Relaxed point defects in TlDyS2 (R-3m)

Each is one defect in a periodic cell, named by the atoms that it adds and removes. Nearby atoms may have rearranged, and its site needn't be the most stable one. Unless it was free, the lattice is the bulk crystal's, which may come from another functional.

One S vacancy (Dy12S23Tl12, charge +2), relaxed in r2SCAN+rVV10:
47
Lattice="-7.9658 2.2995 -7.4583 -1.9915 -8.0484 -7.4583 -9.9573 1.1498 7.4583" pbc="T T T"
Dy -9.949 -3.234 -11.349
S -6.01 -5.762 -9.737
S -11.896 -2.299 -9.724
S -7.998 -2.319 -9.738
Tl -15.926 -4.585 -7.52
Tl -9.937 -1.161 -7.527
Tl -7.983 2.29 -7.432
Tl -11.94 -4.59 -7.236
Tl -7.974 -4.601 -7.228
S -13.912 -3.47 -5.25
S -12.03 -0.044 -5.271
S -7.96 -6.893 -5.194
S -17.975 -3.478 -5.17
S -6.014 -3.467 -5.238
S -9.953 -3.445 -5.193
S -3.917 -6.937 -5.128
S -7.967 0.081 -5.126
Dy -10.157 1.037 -3.88
Dy -5.783 1.051 -3.89
Dy -15.95 -2.307 -3.752
Dy -13.908 -5.753 -3.707
Dy -5.946 -5.758 -3.706
Dy -9.935 -5.735 -3.681
Dy -11.971 -2.328 -3.702
Dy -7.964 -2.267 -3.704
Dy -3.996 -2.302 -3.73
Dy -13.979 1.149 -3.703
S -9.97 -1.112 -2.253
S -5.953 -1.102 -2.262
S -11.924 2.274 -2.256
S -11.955 -4.597 -2.209
S -7.946 -4.585 -2.229
S -13.974 -1.166 -2.229
S -2.005 -1.157 -2.238
S -15.934 2.295 -2.209
Tl -13.971 -3.463 -0.051
Tl -5.991 -3.458 -0.052
Tl -9.943 -3.448 -0.061
Tl -15.963 -0.016 -0.055
Tl -11.911 0.024 -0.114
Tl -3.983 0.025 -0.071
Tl -7.955 0.015 0.22
S -7.972 -2.258 2.205
S -11.942 -2.22 2.172
S -13.871 1.12 2.169
S -9.931 1.17 2.253
Dy -9.944 -1.113 3.75

One S vacancy (Dy12S23Tl12, charge -2, atomic moments summing to 1 μB), loosely relaxed in r2SCAN+rVV10:
47
Lattice="-7.9658 2.2995 -7.4583 -1.9915 -8.0484 -7.4583 -9.9573 1.1498 7.4583" pbc="T T T"
Dy -9.91 -3.395 -11.211
S -11.905 -2.224 -9.788
S -5.941 -5.792 -9.627
S -7.992 -2.244 -9.623
Tl -9.764 -5.638 -9.102
Tl -12 -4.448 -7.496
Tl -19.882 -4.577 -7.419
Tl -4.008 -4.605 -7.435
Tl -15.768 -4.497 -7.403
Tl -9.953 -1.285 -7.449
Tl -5.991 -1.16 -7.442
Tl -13.898 -1.136 -7.398
S -5.945 -3.427 -5.261
S -7.945 -6.905 -5.164
S -3.939 -6.9 -5.195
S -17.829 -3.393 -5.218
S -9.959 -3.425 -5.162
S -11.935 0.015 -5.156
S -7.944 0.043 -5.197
S -13.968 -3.392 -5.024
S -15.899 -0.048 -5.033
Dy -5.95 -5.717 -3.767
Dy -7.931 -2.289 -3.767
Dy -3.932 -2.269 -3.816
Dy -5.903 1.166 -3.755
Dy -9.911 -5.721 -3.721
Dy -11.917 -2.293 -3.656
Dy -13.926 1.178 -3.659
Dy -9.951 1.154 -3.691
Dy -13.893 -5.724 -3.649
Dy -15.937 -2.296 -3.532
S -5.892 -1.148 -2.331
S -11.885 -4.589 -2.158
S -7.901 -4.559 -2.241
S -9.91 -1.142 -2.236
S -1.991 -1.148 -2.198
S -11.923 2.339 -2.241
S -15.895 2.354 -2.159
S -13.886 -1.115 -2.1
Tl -7.871 -0.115 -0.032
Tl -4.106 0.081 0
Tl -9.791 -3.361 0.055
Tl -11.744 0.121 0.051
S -11.845 -2.255 2.2
S -13.851 1.219 2.2
S -9.909 1.18 2.326
Dy -9.912 -1.118 3.808

One S vacancy (Dy12S23Tl12, charge +1, atomic moments summing to 0.4 μB), loosely relaxed in r2SCAN+rVV10:
47
Lattice="-7.9658 2.2995 -7.4583 -1.9915 -8.0484 -7.4583 -9.9573 1.1498 7.4583" pbc="T T T"
Tl -9.954 -5.746 -14.898
Dy -9.952 -3.332 -11.268
S -5.996 -5.765 -9.703
S -11.919 -2.298 -9.715
S -7.991 -2.307 -9.703
Tl -15.909 -4.582 -7.483
Tl -4.022 -4.614 -7.483
Tl -6.008 -1.171 -7.484
Tl -9.95 -1.149 -7.503
Tl -11.867 -4.635 -7.434
Tl -8.055 -4.645 -7.441
S -7.966 -6.896 -5.22
S -3.939 -6.922 -5.154
S -17.954 -3.465 -5.175
S -13.933 -3.457 -5.218
S -5.983 -3.452 -5.222
S -9.959 -3.446 -5.219
S -11.972 -0.013 -5.219
S -7.967 0.052 -5.153
Dy -10.067 1.09 -3.806
Dy -5.874 1.099 -3.808
Dy -13.912 -5.751 -3.72
Dy -5.97 -5.751 -3.726
Dy -9.941 -5.737 -3.715
Dy -15.941 -2.302 -3.728
Dy -11.964 -2.328 -3.711
Dy -7.969 -2.292 -3.726
Dy -3.986 -2.3 -3.723
Dy -13.973 1.155 -3.714
S -5.961 -1.122 -2.257
S -11.949 -4.602 -2.219
S -7.953 -4.59 -2.231
S -13.956 -1.155 -2.218
S -9.963 -1.125 -2.241
S -1.993 -1.148 -2.231
S -15.935 2.303 -2.22
S -11.932 2.287 -2.241
Tl -11.933 0.011 -0.069
Tl -5.994 -3.456 -0.003
Tl -9.932 -3.434 -0.026
Tl -3.981 0.009 -0.043
Tl -7.957 0.102 0.015
S -11.937 -2.286 2.216
S -7.971 -2.283 2.239
S -13.926 1.157 2.217
S -9.936 1.165 2.232
Dy -9.947 -1.12 3.737

One S vacancy (Dy12S23Tl12, charge -1, atomic moments summing to 0.4 μB), relaxed in r2SCAN+rVV10:
47
Lattice="-7.9658 2.2995 -7.4583 -1.9915 -8.0484 -7.4583 -9.9573 1.1498 7.4583" pbc="T T T"
Dy -9.969 -3.36 -11.192
S -5.977 -5.788 -9.674
S -11.975 -2.251 -9.725
S -8.003 -2.276 -9.673
Tl -8.341 -4.821 -7.781
Tl -11.794 -4.653 -7.809
Tl -19.884 -4.577 -7.45
Tl -4.04 -4.608 -7.458
Tl -9.965 -1.233 -7.457
Tl -6.016 -1.192 -7.459
Tl -15.774 -4.546 -7.421
Tl -13.977 -1.152 -7.407
S -7.982 -6.917 -5.182
S -3.947 -6.902 -5.174
S -9.982 -3.453 -5.183
S -5.964 -3.438 -5.239
S -11.968 -0.004 -5.198
S -7.954 0.04 -5.167
S -17.968 -3.472 -5.097
S -13.977 -3.422 -5.127
Dy -5.994 -5.731 -3.766
Dy -7.966 -2.322 -3.762
Dy -3.979 -2.292 -3.756
Dy -10.018 1.118 -3.783
Dy -13.899 -5.743 -3.714
Dy -9.945 -5.738 -3.716
Dy -11.965 -2.318 -3.705
Dy -5.907 1.099 -3.732
Dy -13.968 1.15 -3.699
Dy -15.944 -2.302 -3.64
S -5.95 -1.184 -2.27
S -9.959 -1.13 -2.286
S -11.934 2.299 -2.284
S -11.945 -4.596 -2.196
S -7.947 -4.586 -2.237
S -13.929 -1.143 -2.155
S -1.997 -1.148 -2.228
S -15.929 2.308 -2.19
Tl -7.928 0.101 -0.315
Tl -9.832 -3.33 0.033
Tl -4.056 0.04 0.006
Tl -11.825 0.083 0.02
S -11.927 -2.302 2.238
S -13.939 1.179 2.237
S -7.962 -2.34 2.34
S -9.933 1.163 2.269
Dy -9.934 -1.113 3.749

One S vacancy (Dy12S23Tl12, charge -3, atomic moments summing to 0.5 μB), loosely relaxed in r2SCAN+rVV10:
47
Lattice="-7.9658 2.2995 -7.4583 -1.9915 -8.0484 -7.4583 -9.9573 1.1498 7.4583" pbc="T T T"
Dy -9.932 -3.401 -11.147
S -11.958 -2.186 -9.798
S -5.93 -5.802 -9.586
S -7.992 -2.234 -9.58
Tl -9.807 -5.668 -9.117
Tl -12.072 -4.448 -7.664
Tl -9.988 -1.322 -7.454
Tl -19.843 -4.551 -7.38
Tl -15.68 -4.469 -7.366
Tl -13.919 -1.148 -7.403
S -5.941 -3.43 -5.304
S -7.967 -6.904 -5.176
S -3.935 -6.888 -5.207
S -9.968 -3.439 -5.18
S -11.933 0.015 -5.165
S -7.935 0.041 -5.209
S -17.839 -3.397 -5.149
S -13.994 -3.392 -4.986
S -15.91 -0.07 -4.987
Dy -3.919 -2.266 -3.852
Dy -5.958 -5.718 -3.799
Dy -7.933 -2.299 -3.802
Dy -9.917 -5.719 -3.714
Dy -11.923 -2.294 -3.682
Dy -13.925 1.174 -3.681
Dy -9.925 1.172 -3.657
Dy -5.926 1.154 -3.69
Dy -13.886 -5.722 -3.625
Dy -15.941 -2.3 -3.483
S -7.893 -4.555 -2.265
S -9.927 -1.164 -2.289
S -5.882 -1.212 -2.346
S -11.95 2.336 -2.285
S -11.878 -4.582 -2.152
S -2.003 -1.152 -2.183
S -15.888 2.358 -2.155
S -13.868 -1.105 -2.092
Tl -7.899 -0.19 -0.207
Tl -13.912 -3.448 0.018
Tl -15.916 0.028 0.017
Tl -4.162 0.075 0.005
Tl -9.718 -3.29 0.091
Tl -11.654 0.176 0.102
S -11.828 -2.261 2.213
S -13.849 1.239 2.22
S -9.911 1.175 2.363
Dy -9.913 -1.117 3.834

One Dy vacancy (Dy11S24Tl12, charge -3), relaxed in r2SCAN+rVV10:
47
Lattice="-7.9658 2.2995 -7.4583 -1.9915 -8.0484 -7.4583 -9.9573 1.1498 7.4583" pbc="T T T"
Dy -9.954 -3.45 -11.193
S -9.94 -5.743 -9.688
S -5.977 -5.746 -9.749
S -11.917 -2.3 -9.699
S -7.958 -2.313 -9.749
Tl -15.998 -4.595 -7.644
Tl -11.882 -4.613 -7.28
Tl -7.973 -4.608 -7.258
Tl -9.939 -1.103 -7.289
S -7.826 -6.958 -5.303
S -13.92 -3.446 -5.271
S -9.936 -3.305 -5.302
S -3.97 -6.912 -5.177
S -17.941 -3.465 -5.245
S -11.915 0.012 -5.156
S -7.97 0.01 -5.175
S -5.999 -3.471 -5.144
Dy -13.891 -5.756 -3.78
Dy -15.949 -2.316 -3.795
Dy -6.02 -5.764 -3.685
Dy -11.915 -2.353 -3.732
Dy -7.995 -2.341 -3.687
Dy -3.976 -2.302 -3.735
Dy -5.971 1.145 -3.733
Dy -13.96 1.2 -3.734
Dy -9.944 1.155 -3.673
S -13.972 -1.17 -2.316
S -1.967 -1.138 -2.307
S -12.09 -4.546 -2.167
S -9.973 -1.162 -2.188
S -5.953 -1.131 -2.241
S -15.951 2.14 -2.169
S -11.962 2.282 -2.185
S -7.829 -4.526 -2.103
Tl -9.974 -3.516 -0.188
Tl -13.992 -3.439 -0.181
Tl -15.949 -0.059 -0.176
Tl -5.91 -3.418 -0.143
Tl -12.008 -0.039 0.14
Tl -3.929 -0.018 0.175
Tl -7.937 0.063 0.178
S -10.085 1.072 2.092
S -11.968 -2.332 2.226
S -7.948 -2.288 2.191
S -13.974 1.142 2.229
Dy -9.939 -1.11 3.679
Tl -9.947 1.149 7.248

One Tl vacancy (Dy12S24Tl11, charge -1), relaxed in r2SCAN+rVV10:
47
Lattice="-7.9658 2.2995 -7.4583 -1.9915 -8.0484 -7.4583 -9.9573 1.1498 7.4583" pbc="T T T"
Dy -9.956 -3.463 -11.208
S -9.955 -5.75 -9.692
S -5.968 -5.753 -9.701
S -11.942 -2.295 -9.697
S -7.963 -2.296 -9.707
Tl -16.036 -4.601 -7.461
Tl -11.951 -4.585 -7.464
Tl -7.944 -4.588 -7.451
Tl -9.895 -1.061 -7.459
S -7.957 -6.895 -5.233
S -3.976 -6.896 -5.217
S -13.937 -3.455 -5.233
S -17.916 -3.444 -5.216
S -9.948 -3.447 -5.233
S -5.966 -3.445 -5.221
S -11.941 0.002 -5.229
S -7.958 0.002 -5.217
Dy -13.925 -5.759 -3.72
Dy -5.955 -5.758 -3.74
Dy -9.953 -5.75 -3.719
Dy -15.933 -2.306 -3.742
Dy -11.944 -2.312 -3.73
Dy -7.963 -2.284 -3.738
Dy -3.96 -2.292 -3.727
Dy -13.947 1.156 -3.729
Dy -9.946 1.156 -3.749
Dy -5.982 1.158 -3.75
S -11.947 -4.601 -2.258
S -15.928 2.299 -2.258
S -7.958 -4.598 -2.242
S -13.936 -1.151 -2.244
S -9.96 -1.148 -2.238
S -5.962 -1.148 -2.242
S -1.986 -1.148 -2.248
S -11.948 2.293 -2.238
Tl -13.889 -3.528 -0.013
Tl -10.007 -3.54 -0.003
Tl -5.969 -3.447 -0.002
Tl -11.958 -0.009 -0.01
Tl -7.951 -0.012 -0.001
Tl -3.867 0.003 -0.007
Tl -15.973 0.08 -0.004
S -11.936 -2.304 2.229
S -7.969 -2.3 2.229
S -13.939 1.156 2.229
S -9.944 1.156 2.221
Dy -9.956 -1.132 3.741

One interstitial S atom (Dy12S25Tl12, charge -2), relaxed in r2SCAN+rVV10:
49
Lattice="-7.9658 2.2995 -7.4583 -1.9915 -8.0484 -7.4583 -9.9573 1.1498 7.4583" pbc="T T T"
Dy -9.956 -3.469 -11.091
S -5.992 -5.669 -9.68
S -7.908 -2.347 -9.681
S -11.951 -2.229 -9.727
S -9.977 -5.761 -9.569
Tl -3.958 -4.917 -7.471
Tl -9.899 -1.115 -7.49
Tl -6.227 -0.993 -7.467
Tl -15.976 -4.658 -7.411
Tl -11.969 -4.613 -7.433
Tl -7.898 -4.558 -7.416
Tl -8.003 2.274 -7.393
S -13.937 -3.477 -5.283
S -11.888 0.037 -5.269
S -7.954 -6.886 -5.246
S -17.992 -3.488 -5.212
S -9.944 -3.443 -5.246
S -3.987 -6.949 -5.065
S -6.206 -3.58 -5.102
S -8.011 0.024 -5.066
Dy -3.977 -2.3 -4.132
Dy -15.926 -2.293 -3.812
Dy -11.966 -2.293 -3.805
Dy -13.945 1.134 -3.806
Dy -13.931 -5.721 -3.664
Dy -9.924 -5.729 -3.72
Dy -5.994 -5.754 -3.643
Dy -7.982 -2.313 -3.643
Dy -9.983 1.137 -3.627
Dy -5.989 1.162 -3.635
S -13.948 -1.152 -2.494
S -11.893 -4.554 -2.268
S -5.916 -1.187 -2.27
S -2.038 -1.176 -2.295
S -15.866 2.326 -2.263
S -10.011 -1.209 -2.226
S -12.029 2.286 -2.227
S -7.989 -4.611 -2.131
Tl -5.926 -3.423 -0.078
Tl -7.986 -0.013 0.018
Tl -3.928 0.031 -0.034
Tl -11.701 0.147 -0.015
Tl -10.03 -3.456 0.05
S -13.945 -1.166 0.63
S -7.988 -2.279 2.173
S -9.917 1.176 2.349
S -11.715 -2.442 2.359
S -13.946 1.417 2.357
Dy -9.927 -1.154 3.793

One interstitial S atom (Dy12S25Tl12, charge -1, atomic moments summing to 0.7 μB), relaxed in r2SCAN+rVV10:
49
Lattice="-7.9658 2.2995 -7.4583 -1.9915 -8.0484 -7.4583 -9.9573 1.1498 7.4583" pbc="T T T"
Tl -9.952 -5.745 -14.884
Dy -9.927 -3.445 -11.12
S -5.936 -5.698 -9.688
S -7.906 -2.292 -9.697
S -11.918 -2.228 -9.708
S -9.928 -5.731 -9.589
Tl -6.356 -0.794 -7.55
Tl -3.848 -5.086 -7.548
Tl -7.857 -4.535 -7.468
Tl -9.936 -1.098 -7.49
Tl -15.968 -4.604 -7.423
Tl -11.938 -4.581 -7.432
S -4.549 -2.614 -6.615
S -7.885 -6.896 -5.257
S -13.92 -3.432 -5.268
S -9.913 -3.383 -5.255
S -17.944 -3.463 -5.198
S -11.873 0.041 -5.241
S -3.969 -6.935 -5.063
S -7.989 0.031 -5.057
S -6.224 -3.594 -5.039
Dy -3.987 -2.3 -3.983
Dy -9.897 -5.717 -3.826
Dy -15.899 -2.282 -3.766
Dy -11.938 -2.276 -3.779
Dy -13.912 1.146 -3.779
Dy -13.9 -5.728 -3.739
Dy -5.953 1.175 -3.657
Dy -5.962 -5.801 -3.596
Dy -8.004 -2.263 -3.594
Dy -9.956 1.151 -3.606
S -13.92 -1.139 -2.37
S -11.845 -4.585 -2.344
S -1.986 -1.149 -2.311
S -15.867 2.375 -2.343
S -7.982 -4.61 -2.171
S -10.016 -1.16 -2.153
S -5.897 -1.161 -2.248
S -11.986 2.255 -2.153
Tl -9.976 -3.479 0.036
Tl -5.93 -3.424 -0.034
Tl -12.086 -0.075 0.029
Tl -7.947 -0.001 0.024
Tl -3.929 -0.01 -0.027
S -7.939 -2.292 2.19
S -9.924 1.17 2.196
S -11.766 -2.387 2.29
S -13.922 1.355 2.295
Dy -9.92 -1.127 3.713

One interstitial Dy atom (Dy13S24Tl12, charge +3), relaxed in r2SCAN+rVV10:
49
Lattice="-7.9658 2.2995 -7.4583 -1.9915 -8.0484 -7.4583 -9.9573 1.1498 7.4583" pbc="T T T"
Tl -9.899 -5.715 -14.823
Dy -9.986 -3.487 -11.182
S -9.964 -5.754 -9.691
S -5.979 -5.819 -9.727
S -8.031 -2.262 -9.73
S -11.953 -2.364 -9.633
Tl -4.019 -5.21 -7.757
Tl -6.524 -0.884 -7.761
Tl -15.91 -4.569 -7.467
Tl -7.979 -4.606 -7.51
Tl -11.896 -4.503 -7.386
Tl -14.002 -1.185 -7.377
Tl -10.073 -1.157 -7.347
S -7.942 -6.906 -5.195
S -3.988 -6.909 -5.23
S -17.908 -3.44 -5.189
S -13.944 -3.426 -5.166
S -9.952 -3.424 -5.194
S -5.849 -3.377 -5.202
S -11.995 -0.026 -5.159
S -7.978 0.001 -5.232
Dy -13.911 -5.767 -3.772
Dy -9.955 1.15 -3.76
Dy -9.927 -5.732 -3.74
Dy -5.961 -5.749 -3.716
Dy -15.963 -2.316 -3.706
Dy -11.935 -2.315 -3.695
Dy -7.957 -2.289 -3.716
Dy -6.019 1.144 -3.726
Dy -13.947 1.169 -3.696
Dy -3.958 -2.287 -3.339
S -7.947 -4.589 -2.254
S -11.949 -4.633 -2.246
S -9.926 -1.142 -2.235
S -6.03 -1.121 -2.175
S -1.905 -1.099 -2.169
S -15.962 2.313 -2.244
S -11.925 2.322 -2.235
S -13.952 -1.157 -2.022
Tl -11.402 0.316 -0.275
Tl -9.922 -3.446 -0.008
Tl -4.045 -0.094 0.111
Tl -7.856 -0.004 0.069
Dy -13.933 -1.144 0.714
S -12.067 -2.243 2.241
S -13.949 1.019 2.241
S -9.92 1.173 2.213
S -7.948 -2.313 2.29
Dy -9.96 -1.114 3.684

One interstitial Dy atom (Dy13S24Tl12, charge +2, atomic moments summing to 0.5 μB), relaxed in r2SCAN+rVV10:
49
Lattice="-7.9658 2.2995 -7.4583 -1.9915 -8.0484 -7.4583 -9.9573 1.1498 7.4583" pbc="T T T"
Dy -9.975 -3.473 -11.153
S -5.955 -5.803 -9.724
S -8.005 -2.249 -9.725
S -9.937 -5.739 -9.639
S -11.947 -2.332 -9.614
Tl -3.874 -5.364 -7.666
Tl -6.579 -0.683 -7.668
Tl -15.976 -4.585 -7.462
Tl -7.899 -4.559 -7.497
Tl -11.891 -4.496 -7.408
Tl -13.986 -1.173 -7.396
Tl -10.026 -1.128 -7.37
Tl -8.034 2.253 -7.444
S -7.902 -6.894 -5.23
S -17.937 -3.455 -5.184
S -13.953 -3.425 -5.188
S -9.924 -3.397 -5.227
S -5.886 -3.4 -5.174
S -11.959 -0.006 -5.165
S -3.993 -6.932 -5.104
S -8.001 0.006 -5.105
Dy -13.922 -5.761 -3.784
Dy -9.905 -5.72 -3.802
Dy -5.961 -5.755 -3.674
Dy -15.97 -2.319 -3.709
Dy -11.928 -2.311 -3.724
Dy -7.962 -2.286 -3.674
Dy -9.964 1.146 -3.662
Dy -6.002 1.147 -3.699
Dy -13.94 1.174 -3.727
Dy -3.964 -2.289 -3.428
S -11.903 -4.625 -2.333
S -15.929 2.35 -2.332
S -7.961 -4.597 -2.237
S -9.951 -1.172 -2.186
S -6.002 -1.128 -2.158
S -1.924 -1.108 -2.211
S -11.965 2.316 -2.186
S -13.944 -1.151 -2.093
Tl -11.443 0.294 -0.185
Tl -9.971 -3.494 -0.002
Tl -7.843 -0.004 0.048
Tl -3.991 -0.073 0.084
Dy -14.04 -1.21 0.587
S -12.086 -2.241 2.215
S -13.959 1.002 2.21
S -9.927 1.169 2.192
S -7.954 -2.32 2.27
Dy -9.96 -1.123 3.674

One interstitial Tl atom (Dy12S24Tl13, charge +3), loosely relaxed in r2SCAN+rVV10:
49
Lattice="-7.9658 2.2995 -7.4583 -1.9915 -8.0484 -7.4583 -9.9573 1.1498 7.4583" pbc="T T T"
Tl -9.912 -5.721 -14.845
Dy -9.959 -3.507 -11.034
S -10.03 -5.791 -9.64
S -6 -5.691 -9.589
S -11.984 -2.375 -9.58
S -7.928 -2.352 -9.588
Tl -15.942 -4.584 -7.4
Tl -11.957 -4.63 -7.386
Tl -7.964 -4.598 -7.398
Tl -3.974 -4.568 -7.413
Tl -13.985 -1.177 -7.405
Tl -9.936 -1.18 -7.398
Tl -5.944 -1.156 -7.413
S -11.944 0.003 -5.251
S -8.001 -6.846 -5.21
S -3.946 -6.821 -5.217
S -17.951 -3.466 -5.156
S -13.978 -3.534 -5.168
S -9.928 -3.505 -5.21
S -5.899 -3.406 -5.15
S -7.88 -0.007 -5.217
Dy -11.947 -2.367 -3.88
Dy -13.999 1.185 -3.88
Dy -9.901 1.182 -3.902
Dy -5.971 -5.694 -3.761
Dy -15.995 -2.335 -3.753
Dy -7.916 -2.324 -3.762
Dy -9.891 -5.71 -3.588
Dy -6.025 1.176 -3.575
Dy -13.939 -5.683 -3.46
Dy -4.032 -2.328 -3.434
S -9.946 -1.154 -2.318
S -13.939 -1.149 -2.324
S -11.948 2.311 -2.318
S -7.934 -4.581 -2.182
S -11.91 -4.516 -2.171
S -15.841 2.292 -2.172
S -1.99 -1.15 -2.084
S -6.057 -1.144 -2.122
Tl -11.942 0.003 -1.264
Tl -9.947 -3.463 0.058
Tl -7.997 0.006 0.071
Tl -3.999 0.032 0.06
Tl -11.957 -0.003 1.384
S -8.057 -2.29 2.289
S -11.948 -2.313 2.439
S -9.955 1.15 2.444
S -13.953 1.157 2.44
Dy -9.899 -1.184 3.998

One interstitial Tl atom (Dy12S24Tl13, charge +2, atomic moments summing to 0.8 μB), relaxed in r2SCAN+rVV10:
49
Lattice="-7.9658 2.2995 -7.4583 -1.9915 -8.0484 -7.4583 -9.9573 1.1498 7.4583" pbc="T T T"
Tl -9.916 -5.723 -14.831
Dy -9.962 -3.513 -11.013
S -10.053 -5.803 -9.604
S -5.998 -5.69 -9.577
S -11.991 -2.364 -9.573
S -7.926 -2.35 -9.578
Tl -11.983 -4.653 -7.384
Tl -15.924 -4.611 -7.399
Tl -7.965 -4.599 -7.398
Tl -13.98 -1.175 -7.422
Tl -9.939 -1.177 -7.398
S -8.004 -6.848 -5.219
S -3.938 -6.833 -5.223
S -17.977 -3.481 -5.155
S -13.975 -3.534 -5.179
S -9.932 -3.507 -5.22
S -5.877 -3.394 -5.192
S -11.95 0 -5.236
S -7.886 0.007 -5.224
Dy -11.947 -2.365 -3.858
Dy -13.997 1.184 -3.857
Dy -9.911 1.177 -3.876
Dy -5.968 -5.684 -3.784
Dy -16.005 -2.342 -3.764
Dy -7.905 -2.327 -3.786
Dy -9.882 -5.706 -3.574
Dy -6.034 1.177 -3.552
Dy -13.94 -5.682 -3.48
Dy -4.027 -2.325 -3.462
S -14.011 -1.192 -2.37
S -9.879 -1.197 -2.366
S -11.951 2.388 -2.363
S -7.91 -4.567 -2.183
S -11.911 -4.514 -2.159
S -15.84 2.289 -2.159
S -6.052 -1.157 -2.114
S -1.988 -1.149 -2.102
Tl -11.945 -0.002 -1.288
Tl -13.903 -3.394 0.044
Tl -15.867 0.004 0.043
Tl -9.962 -3.437 0.059
Tl -8.031 -0.006 0.074
Tl -3.997 0.029 0.06
Tl -11.951 0.003 1.408
S -8.056 -2.289 2.279
S -11.945 -2.387 2.482
S -14.017 1.198 2.485
S -9.884 1.192 2.49
Dy -9.9 -1.183 3.977

S in place of one Dy atom (Dy11S25Tl12, charge +1), loosely relaxed in r2SCAN+rVV10:
48
Lattice="-7.9658 2.2995 -7.4583 -1.9915 -8.0484 -7.4583 -9.9573 1.1498 7.4583" pbc="T T T"
Dy -9.963 -3.444 -11.209
S -9.973 -5.755 -9.718
S -5.99 -5.743 -9.672
S -11.968 -2.309 -9.725
S -7.982 -2.306 -9.688
Tl -12.019 -4.576 -7.658
Tl -15.987 -4.572 -7.605
Tl -9.992 -1.16 -7.634
Tl -7.963 -4.646 -7.471
Tl -7.943 2.243 -7.398
Tl -3.956 -4.604 -7.246
S -7.956 -6.91 -5.307
S -3.994 -6.889 -5.216
S -17.921 -3.451 -5.215
S -13.948 -3.461 -5.184
S -5.966 -3.465 -5.248
S -7.982 -0.053 -5.234
S -11.965 -0.008 -5.228
S -10.049 -3.775 -5.071
Dy -6.073 -5.755 -3.753
S -10.382 -5.495 -3.846
Dy -12.022 -2.205 -3.759
Dy -9.965 1.131 -3.764
Dy -14.004 1.237 -3.76
Dy -14.064 -5.745 -3.724
Dy -15.938 -2.299 -3.728
Dy -7.931 -2.341 -3.653
Dy -3.98 -2.296 -3.738
Dy -5.996 1.137 -3.749
S -11.74 -4.726 -2.405
S -9.986 -1.181 -2.278
S -11.964 2.293 -2.258
S -7.964 -4.572 -2.205
S -5.989 -1.151 -2.233
S -1.988 -1.161 -2.224
S -13.911 -1.139 -2.216
S -15.955 2.243 -2.172
Tl -11.931 0.007 -0.177
Tl -6.015 -3.475 -0.079
Tl -15.942 0.017 -0.067
Tl -7.925 0.016 0.011
Tl -9.911 -3.45 0.06
Tl -4.002 -0.001 0.111
S -11.923 -2.252 2.248
S -7.992 -2.294 2.237
S -13.926 1.147 2.235
S -9.749 1.377 2.405
Dy -9.908 -1.16 3.816

S in place of one Dy atom (Dy11S25Tl12, charge -1), loosely relaxed in r2SCAN+rVV10:
48
Lattice="-7.9658 2.2995 -7.4583 -1.9915 -8.0484 -7.4583 -9.9573 1.1498 7.4583" pbc="T T T"
Dy -9.96 -3.463 -11.174
S -9.967 -5.757 -9.658
S -5.986 -5.734 -9.697
S -7.981 -2.35 -9.674
S -11.929 -2.309 -9.683
Tl -16.012 -4.565 -7.635
Tl -11.895 -4.507 -7.508
Tl -9.929 -0.934 -7.397
Tl -7.935 2.19 -7.442
Tl -7.956 -4.644 -7.316
Tl -3.985 -4.626 -7.293
S -9.792 -3.084 -5.531
S -7.862 -6.996 -5.296
S -13.982 -3.444 -5.271
S -3.98 -6.916 -5.168
S -5.915 -3.511 -5.2
S -17.924 -3.441 -5.209
S -11.941 -0.013 -5.158
S -7.933 0.04 -5.177
S -11.007 -5.341 -4.002
Dy -11.877 -2.409 -3.901
Dy -14.103 -5.728 -3.812
Dy -6.065 -5.776 -3.695
Dy -15.926 -2.303 -3.727
Dy -7.952 -2.336 -3.739
Dy -3.961 -2.295 -3.717
Dy -9.946 1.118 -3.694
Dy -13.981 1.173 -3.724
Dy -5.989 1.16 -3.71
S -13.845 -1.229 -2.273
S -9.98 -1.236 -2.256
S -1.978 -1.079 -2.333
S -12.01 -4.76 -2.225
S -7.879 -4.517 -2.161
S -5.968 -1.129 -2.23
S -11.958 2.268 -2.191
S -15.944 2.104 -2.108
Tl -5.948 -3.431 -0.151
Tl -11.966 -0.056 -0.178
Tl -15.936 -0.097 -0.125
Tl -9.879 -3.496 -0.011
Tl -7.867 0.005 0.04
Tl -3.938 -0.029 0.159
S -7.989 -2.305 2.238
S -14.009 1.126 2.201
S -11.929 -2.3 2.256
S -9.98 1.184 2.319
Dy -9.919 -1.2 3.843

S in place of one Dy atom (Dy11S25Tl12, charge -3), relaxed in r2SCAN+rVV10:
48
Lattice="-7.9658 2.2995 -7.4583 -1.9915 -8.0484 -7.4583 -9.9573 1.1498 7.4583" pbc="T T T"
Dy -9.924 -3.41 -11.181
S -5.93 -5.72 -9.778
S -7.923 -2.26 -9.781
S -9.907 -5.715 -9.666
S -11.88 -2.287 -9.652
Tl -15.961 -4.592 -7.556
Tl -4.134 -4.559 -7.553
Tl -6.018 -1.292 -7.562
Tl -11.836 -4.534 -7.415
Tl -9.886 -1.046 -7.269
Tl -7.927 -4.572 -7.196
S -7.749 -6.936 -5.293
S -17.925 -3.443 -5.251
S -13.859 -3.433 -5.267
S -9.881 -3.228 -5.295
S -3.956 -6.878 -5.145
S -6 -3.457 -5.053
S -11.884 0.039 -5.135
S -7.937 0.022 -5.143
S -11.213 -6.428 -4.278
Dy -13.802 -5.749 -3.79
Dy -15.938 -2.296 -3.822
Dy -11.879 -2.35 -3.722
Dy -3.951 -2.273 -3.713
Dy -13.947 1.238 -3.726
Dy -9.905 1.183 -3.67
Dy -5.93 1.167 -3.721
Dy -6.009 -5.732 -3.63
Dy -7.974 -2.328 -3.628
S -13.964 -1.16 -2.365
S -1.95 -1.12 -2.31
S -5.934 -1.09 -2.194
S -7.829 -4.516 -2.056
S -9.965 -1.114 -2.147
S -11.926 2.283 -2.149
S -12.158 -4.383 -1.966
S -15.852 2.017 -1.977
Tl -11.916 -6.875 -0.192
Tl -12.288 -0.181 -0.209
Tl -9.977 -3.463 -0.091
Tl -5.897 -3.399 -0.1
Tl -7.853 0.07 0.038
Tl -3.864 0.012 0.19
S -10.43 0.86 1.656
S -7.916 -2.225 2.195
S -13.976 1.146 2.249
S -11.977 -2.319 2.251
Dy -9.886 -1.003 3.674
